Relaxed structures from a DFT study of interstitial O at the asymmetric 52.2° grain boundary (3 -4 0)/(2 -11 10) (Σ75) in bcc Mo

They can include metastable forms and reference structures, such as a clean host or a free molecule. Learned potentials proposed many of the starting structures, and made any amorphous part.

The boundary with its guest (Mo294O2), relaxed in r2SCAN:
296
Lattice="9.4523 0 -0.001 -3.1508 15.7539 -0.0085 2.65 -1.2481 31.4233" pbc="T T T"
Mo -1.575 7.877 0
Mo 1.575 7.875 0.006
Mo 4.723 7.861 -0.006
Mo 0.026 5.671 0.308
Mo 3.175 5.679 0.298
Mo 6.326 5.674 0.297
Mo 1.609 3.468 0.606
Mo 4.759 3.472 0.606
Mo 7.912 3.466 0.614
Mo 0.014 1.253 0.931
Mo 3.167 1.252 0.921
Mo 6.317 1.259 0.928
Mo -1.592 14.805 1.271
Mo 1.559 14.804 1.283
Mo 4.703 14.806 1.277
Mo -0.037 12.618 1.598
Mo 3.109 12.607 1.607
Mo 6.26 12.615 1.592
Mo -1.616 10.4 1.892
Mo 1.542 10.4 1.919
Mo 4.685 10.403 1.908
Mo 0.002 8.179 2.208
Mo 3.148 8.181 2.222
Mo 6.287 8.176 2.207
Mo 1.608 5.978 2.532
Mo 4.758 5.996 2.525
Mo 7.913 5.978 2.527
Mo 0.051 3.789 2.812
Mo 3.206 3.809 2.786
Mo 6.358 3.813 2.793
Mo 1.6 1.566 3.087
Mo 4.768 1.565 3.083
Mo 7.917 1.555 3.108
Mo -0.029 15.108 3.514
Mo 3.097 15.103 3.509
Mo 6.27 15.108 3.494
Mo -1.646 12.934 3.796
Mo 4.653 12.945 3.817
Mo 1.502 12.968 3.844
Mo -0.077 10.748 4.066
Mo 3.071 10.722 4.105
Mo 6.218 10.748 4.08
Mo 7.841 8.476 4.34
Mo 1.601 8.456 4.415
Mo 4.695 8.491 4.426
Mo 0.074 6.248 4.799
Mo 3.233 6.285 4.781
Mo 6.385 6.253 4.788
Mo 1.723 4.115 5.005
Mo 4.853 4.14 5.01
Mo 7.978 4.097 5.028
Mo 3.295 1.891 5.131
Mo 0.12 1.887 5.217
Mo 6.379 1.901 5.162
Mo -1.653 15.39 5.688
Mo 4.581 15.356 5.769
Mo 1.413 15.425 6.02
Mo 2.927 13.229 6.134
Mo -0.196 13.263 6.12
Mo 6.15 13.302 6.134
Mo 1.393 11.017 6.227
Mo 7.684 11.069 6.218
Mo -0.118 8.785 6.33
Mo 4.563 11.104 6.251
Mo 6.246 8.75 6.434
Mo 3.155 8.748 6.644
Mo 4.942 6.555 7.14
Mo 0.274 4.212 7.218
Mo 3.444 4.325 7.228
Mo 1.802 6.402 7.231
Mo 8.119 6.563 7.22
Mo 7.838 1.561 7.308
Mo 2.257 1.869 7.299
O 0.274 2.192 7.299
Mo 6.637 4.405 7.322
Mo 5.108 2.217 7.355
Mo 1.015 8.733 8.424
Mo 7.762 9.363 8.456
Mo 5.143 10.047 8.481
Mo 2.58 10.942 8.505
Mo -0.123 11.582 8.513
Mo 6.7 12.279 8.535
Mo 4.117 13.084 8.561
Mo 1.411 13.787 8.609
Mo -1.223 14.591 8.586
Mo 5.562 15.225 8.844
Mo 6.068 0.178 8.994
Mo 3.453 0.875 9.266
Mo 0.624 1.785 9.388
Mo 7.434 2.636 9.524
Mo 4.857 3.317 9.59
Mo 2.231 4.029 9.574
Mo 9.065 4.816 9.661
Mo 6.438 5.548 9.723
Mo 3.872 6.221 9.734
Mo 1.311 6.874 10.12
Mo 8.177 7.623 10.221
Mo 5.555 8.335 10.288
Mo 2.987 9.111 10.444
Mo 0.353 9.914 10.62
Mo 7.183 10.615 10.671
Mo 4.565 11.349 10.718
Mo 1.927 12.105 10.795
Mo -0.726 12.838 10.834
Mo 6.117 13.561 10.911
Mo 3.467 14.277 11.032
Mo 1.308 -0.011 11.247
Mo 0.816 14.973 11.152
Mo 8.106 0.706 11.373
Mo 5.487 1.438 11.51
Mo 2.838 2.176 11.607
Mo 9.665 2.931 11.705
Mo 7.037 3.684 11.826
Mo 4.406 4.42 11.895
Mo 1.803 5.128 12.015
Mo 8.63 5.861 12.146
Mo 6.018 6.598 12.23
Mo 3.422 7.337 12.354
Mo 0.807 8.076 12.505
Mo 7.64 8.817 12.608
Mo 5.039 9.553 12.708
Mo 2.438 10.302 12.812
Mo -0.201 11.049 12.917
Mo 6.62 11.787 12.994
Mo 3.999 12.516 13.082
Mo 1.354 13.242 13.179
Mo -1.285 13.975 13.276
Mo 5.539 14.706 13.375
Mo 6.045 -0.324 13.485
Mo 3.405 0.407 13.591
Mo 10.219 1.141 13.691
Mo 7.591 1.878 13.803
Mo 4.958 2.611 13.907
Mo 2.334 3.348 14.006
Mo 9.16 4.087 14.122
Mo 6.533 4.82 14.23
Mo 3.924 5.556 14.327
Mo 1.312 6.292 14.449
Mo 8.139 7.029 14.564
Mo 5.527 7.769 14.671
Mo 2.921 8.509 14.784
Mo 0.298 9.253 14.897
Mo 7.123 9.99 15.003
Mo 4.51 10.728 15.105
Mo 1.887 11.463 15.209
Mo -0.746 12.198 15.308
Mo 6.076 12.932 15.408
Mo 3.445 13.661 15.508
Mo 0.809 14.391 15.606
Mo 7.625 15.121 15.702
Mo 8.139 0.097 15.817
Mo 5.503 0.827 15.915
Mo 2.872 1.557 16.014
Mo 9.694 2.29 16.115
Mo 7.061 3.025 16.214
Mo 4.438 3.761 16.318
Mo 1.825 4.499 16.42
Mo 8.65 5.235 16.526
Mo 6.027 5.98 16.639
Mo 3.421 6.719 16.752
Mo 0.809 7.459 16.859
Mo 7.636 8.196 16.973
Mo 5.024 8.932 17.096
Mo 2.415 9.668 17.193
Mo -0.212 10.401 17.301
Mo 6.614 11.14 17.417
Mo 3.99 11.877 17.516
Mo 1.357 12.611 17.62
Mo -1.271 13.347 17.732
Mo 5.543 14.082 17.832
Mo 2.903 14.812 17.938
Mo 3.409 -0.218 18.048
Mo 10.233 0.513 18.147
Mo 7.594 1.246 18.243
Mo 4.949 1.972 18.341
Mo 2.328 2.702 18.429
Mo 9.149 3.439 18.506
Mo 6.51 4.187 18.611
Mo 3.909 4.935 18.715
Mo 1.308 5.671 18.815
Mo 8.141 6.412 18.918
Mo 5.526 7.152 19.069
Mo 2.93 7.891 19.193
Mo 0.318 8.627 19.277
Mo 7.145 9.36 19.408
Mo 4.542 10.068 19.528
Mo 1.911 10.804 19.597
Mo -0.717 11.557 19.718
Mo 6.11 12.313 19.816
Mo 3.461 13.05 19.913
Mo 0.842 13.782 20.05
Mo 7.64 14.499 20.176
Mo 8.132 -0.485 20.271
Mo 5.481 0.211 20.391
Mo 2.831 0.927 20.512
Mo 9.674 1.65 20.589
Mo 7.021 2.383 20.628
Mo 4.383 3.139 20.704
Mo 1.765 3.873 20.752
Mo 8.595 4.574 20.803
Mo 5.961 5.377 20.979
Mo 3.393 6.153 21.135
Mo 0.771 6.865 21.202
Mo 7.637 7.614 21.303
Mo 5.076 8.268 21.689
Mo 2.51 8.94 21.7
Mo -0.117 9.672 21.762
Mo 6.717 10.459 21.849
Mo 4.091 11.171 21.833
Mo 1.514 11.852 21.899
Mo 8.324 12.703 22.035
Mo 5.495 13.613 22.157
Mo 2.88 14.31 22.429
Mo 3.386 -0.737 22.579
Mo 10.171 -0.103 22.837
Mo 7.537 0.701 22.814
Mo 4.831 1.404 22.862
Mo 2.248 2.21 22.888
Mo 9.071 2.906 22.91
Mo 6.368 3.546 22.917
Mo 3.805 4.442 22.942
Mo 1.186 5.125 22.967
Mo 7.933 5.755 22.999
Mo 2.311 10.083 24.101
Mo 3.84 12.271 24.068
O 8.678 12.314 24.114
Mo 6.691 12.619 24.124
Mo 1.11 12.927 24.114
Mo 0.829 7.925 24.203
Mo 7.146 8.086 24.192
Mo 5.504 10.163 24.195
Mo 8.674 10.276 24.205
Mo 4.006 7.933 24.283
Mo 5.793 5.74 24.779
Mo 2.702 5.738 24.989
Mo 9.066 5.703 25.093
Mo 1.264 3.419 25.204
Mo 4.385 3.384 25.172
Mo 7.555 3.472 25.196
Mo 2.798 1.186 25.289
Mo 9.144 1.225 25.303
Mo 6.021 1.259 25.289
Mo 7.535 -0.937 25.403
Mo 4.367 -0.868 25.654
Mo 10.601 -0.901 25.735
Mo 8.828 12.601 26.206
Mo 2.569 12.587 26.261
Mo 5.653 12.597 26.292
Mo 4.095 10.348 26.412
Mo 0.97 10.391 26.395
Mo 7.225 10.373 26.418
Mo 2.563 8.235 26.635
Mo 5.715 8.204 26.642
Mo 8.874 8.24 26.624
Mo 4.253 5.997 26.997
Mo 7.347 6.032 27.008
Mo 1.107 6.012 27.083
Mo 2.73 3.741 27.343
Mo 5.877 3.766 27.318
Mo 9.025 3.74 27.357
Mo 4.295 1.543 27.606
Mo 7.446 1.52 27.579
Mo 10.594 1.555 27.627
Mo 2.678 -0.62 27.929
Mo 5.851 -0.615 27.914
Mo 8.977 -0.62 27.909
Mo 1.031 12.933 28.315
Mo 4.18 12.923 28.34
Mo 7.348 12.922 28.336
Mo 2.59 10.675 28.63
Mo 5.742 10.679 28.637
Mo 8.897 10.7 28.61
Mo 1.035 8.51 28.895
Mo 4.19 8.492 28.898
Mo 7.34 8.511 28.891
Mo 2.661 6.312 29.216
Mo 5.8 6.308 29.201
Mo 8.946 6.309 29.215
Mo 4.263 4.085 29.515
Mo 7.406 4.088 29.504
Mo 10.564 4.088 29.531
Mo 2.688 1.874 29.83
Mo 5.839 1.882 29.815
Mo 8.985 1.87 29.825
Mo 4.245 -0.318 30.146
Mo 7.389 -0.315 30.14
Mo 10.54 -0.317 30.152
Mo 2.631 13.229 30.495
Mo 5.781 13.237 30.502
Mo 8.934 13.235 30.492
Mo 1.036 11.022 30.809
Mo 4.189 11.016 30.817
Mo 7.339 11.02 30.817
Mo 2.622 8.814 31.126
Mo 5.773 8.809 31.125
Mo 8.922 8.817 31.115
